Relaxed structures from a DFT study of Al(C2H5) adsorbed on Al/Ni-terminated NiAl(110)

They can include metastable forms and reference structures, such as a clean host or a free molecule. Learned potentials proposed many of the starting structures, and made any amorphous part.

A slab (Al33C2H5Ni32), relaxed in rev-vdW-DF2 with the first 32 atoms held:
72
Lattice="9.9787 0 0 -3.3262 9.408 0 0 0 25" pbc="T T F"
Ni 0 0 6
Al 2.495 0 6
Ni 4.989 0 6
Al 7.484 0 6
Al -0.832 2.352 6
Ni 1.663 2.352 6
Al 4.158 2.352 6
Ni 6.652 2.352 6
Ni -1.663 4.704 6
Al 0.832 4.704 6
Ni 3.326 4.704 6
Al 5.821 4.704 6
Al -2.495 7.056 6
Ni 0 7.056 6
Al 2.495 7.056 6
Ni 4.989 7.056 6
Al 0.832 1.176 8.037
Ni 3.326 1.176 8.037
Al 5.821 1.176 8.037
Ni 8.316 1.176 8.037
Ni 0 3.528 8.037
Al 2.495 3.528 8.037
Ni 4.989 3.528 8.037
Al 7.484 3.528 8.037
Al -0.832 5.88 8.037
Ni 1.663 5.88 8.037
Al 4.158 5.88 8.037
Ni 6.653 5.88 8.037
Ni -1.663 8.232 8.037
Al 0.832 8.232 8.037
Ni 3.326 8.232 8.037
Al 5.821 8.232 8.037
Ni 4.999 0.001 10.039
Ni 9.973 0.009 10.041
Ni 6.663 2.348 10.039
Ni 1.652 2.354 10.04
Al 4.158 2.352 10.05
Ni -1.655 4.695 10.037
Ni 3.319 4.702 10.038
Ni 0.002 7.047 10.038
Ni 4.989 7.065 10.039
Al 7.486 0.001 10.072
Al 9.147 2.35 10.058
Al 0.833 4.705 10.067
Al 5.813 4.71 10.055
Al -2.494 7.056 10.05
Al 2.495 7.056 10.071
Al -0.822 9.401 10.055
Ni 3.361 1.175 11.975
Ni -0.01 3.509 12.039
Ni 4.956 3.526 11.975
Ni 1.662 5.876 11.997
Ni 6.643 5.912 11.975
Ni -1.651 8.198 11.975
Ni 3.328 8.233 11.997
Al 0.9 1.127 12.121
Ni 8.334 1.196 12.054
Al 7.417 3.576 12.11
Al 5.838 1.185 12.177
Al 2.48 3.518 12.177
Al -0.834 5.86 12.178
Al 4.15 5.885 12.167
Al 0.84 8.225 12.167
Al 5.825 8.249 12.178
Al -0.831 2.364 13.947
C -0.866 2.572 15.904
H 8.057 4.5 15.955
H -0.158 4.652 15.963
H 8.278 1.971 16.302
H 0.056 2.125 16.314
C -0.996 4.043 16.337
H -1.01 4.141 17.434

A slab (Al33C2H5Ni32), relaxed in rev-vdW-DF2 with the first 32 atoms held:
72
Lattice="9.9787 0 0 -3.3262 9.408 0 0 0 25" pbc="T T F"
Ni 0 0 6
Al 2.495 0 6
Ni 4.989 0 6
Al 7.484 0 6
Al -0.832 2.352 6
Ni 1.663 2.352 6
Al 4.158 2.352 6
Ni 6.652 2.352 6
Ni -1.663 4.704 6
Al 0.832 4.704 6
Ni 3.326 4.704 6
Al 5.821 4.704 6
Al -2.495 7.056 6
Ni 0 7.056 6
Al 2.495 7.056 6
Ni 4.989 7.056 6
Al 0.832 1.176 8.037
Ni 3.326 1.176 8.037
Al 5.821 1.176 8.037
Ni 8.316 1.176 8.037
Ni 0 3.528 8.037
Al 2.495 3.528 8.037
Ni 4.989 3.528 8.037
Al 7.484 3.528 8.037
Al -0.832 5.88 8.037
Ni 1.663 5.88 8.037
Al 4.158 5.88 8.037
Ni 6.653 5.88 8.037
Ni -1.663 8.232 8.037
Al 0.832 8.232 8.037
Ni 3.326 8.232 8.037
Al 5.821 8.232 8.037
Ni 6.653 2.344 10.038
Ni 1.661 2.361 10.038
Ni -1.656 4.706 10.038
Ni 3.319 4.713 10.037
Ni 0.011 7.054 10.041
Ni 4.979 7.06 10.038
Ni 1.669 9.399 10.041
Ni 6.643 9.407 10.039
Al 2.485 0.007 10.056
Al 7.483 0 10.071
Al -0.832 2.352 10.071
Al 4.157 2.352 10.05
Al 0.83 4.704 10.068
Al 5.829 4.698 10.055
Al -2.495 7.056 10.05
Al 2.495 7.058 10.058
Ni 3.314 1.21 11.975
Ni 8.313 1.175 11.997
Ni 0.001 3.532 11.997
Ni 4.999 3.497 11.975
Ni 1.674 5.9 12.041
Ni 6.685 5.882 11.975
Ni -1.699 8.232 11.975
Al 4.224 5.833 12.11
Ni 3.308 8.212 12.053
Al 0.762 8.281 12.122
Al 0.823 1.183 12.167
Al 5.816 1.16 12.178
Al 2.498 3.549 12.178
Al 7.491 3.523 12.167
Al -0.817 5.89 12.177
Al 5.803 8.223 12.177
Al 2.493 7.048 13.948
H 4.141 5.302 15.941
C 2.583 6.856 15.905
H 2.49 4.661 15.962
C 3.127 5.481 16.331
H 1.573 7.02 16.317
H 3.214 7.668 16.304
H 3.177 5.389 17.428

A slab (Al33C2H5Ni32), relaxed in rev-vdW-DF2 with the first 32 atoms held:
72
Lattice="9.9787 0 0 -3.3262 9.408 0 0 0 25" pbc="T T F"
Ni 0 0 6
Al 2.495 0 6
Ni 4.989 0 6
Al 7.484 0 6
Al -0.832 2.352 6
Ni 1.663 2.352 6
Al 4.158 2.352 6
Ni 6.652 2.352 6
Ni -1.663 4.704 6
Al 0.832 4.704 6
Ni 3.326 4.704 6
Al 5.821 4.704 6
Al -2.495 7.056 6
Ni 0 7.056 6
Al 2.495 7.056 6
Ni 4.989 7.056 6
Al 0.832 1.176 8.037
Ni 3.326 1.176 8.037
Al 5.821 1.176 8.037
Ni 8.316 1.176 8.037
Ni 0 3.528 8.037
Al 2.495 3.528 8.037
Ni 4.989 3.528 8.037
Al 7.484 3.528 8.037
Al -0.832 5.88 8.037
Ni 1.663 5.88 8.037
Al 4.158 5.88 8.037
Ni 6.653 5.88 8.037
Ni -1.663 8.232 8.037
Al 0.832 8.232 8.037
Ni 3.326 8.232 8.037
Al 5.821 8.232 8.037
Ni 1.664 2.344 10.038
Al -0.832 2.352 10.05
Ni 6.651 2.361 10.039
Ni 3.334 4.706 10.039
Ni 8.308 4.713 10.039
Ni -0.011 7.06 10.037
Ni 5 7.053 10.041
Ni -3.32 9.398 10.04
Ni 1.654 9.407 10.038
Al 2.495 0.002 10.068
Al 7.475 0.006 10.055
Al 4.157 2.352 10.071
Al 0.84 4.698 10.055
Al 5.821 4.705 10.071
Al 2.494 7.056 10.05
Al 7.482 7.055 10.058
Ni 3.323 1.173 11.997
Ni 8.303 1.209 11.975
Ni 0.01 3.496 11.975
Ni 4.99 3.53 11.997
Ni 1.696 5.881 11.975
Ni -1.678 8.215 12.04
Ni 3.291 8.232 11.975
Al -0.764 5.833 12.11
Ni 6.665 5.903 12.053
Al 5.752 8.28 12.121
Al 0.827 1.159 12.177
Al 5.811 1.182 12.167
Al 2.501 3.523 12.167
Al 7.486 3.547 12.177
Al 4.172 5.89 12.178
Al 0.813 8.223 12.178
Al -2.486 7.058 13.947
C -2.284 7.086 15.905
H -0.114 6.738 15.961
H -0.563 8.45 15.98
H 7.407 6.095 16.295
C -0.857 7.454 16.345
H 6.962 7.802 16.317
H -0.763 7.465 17.443
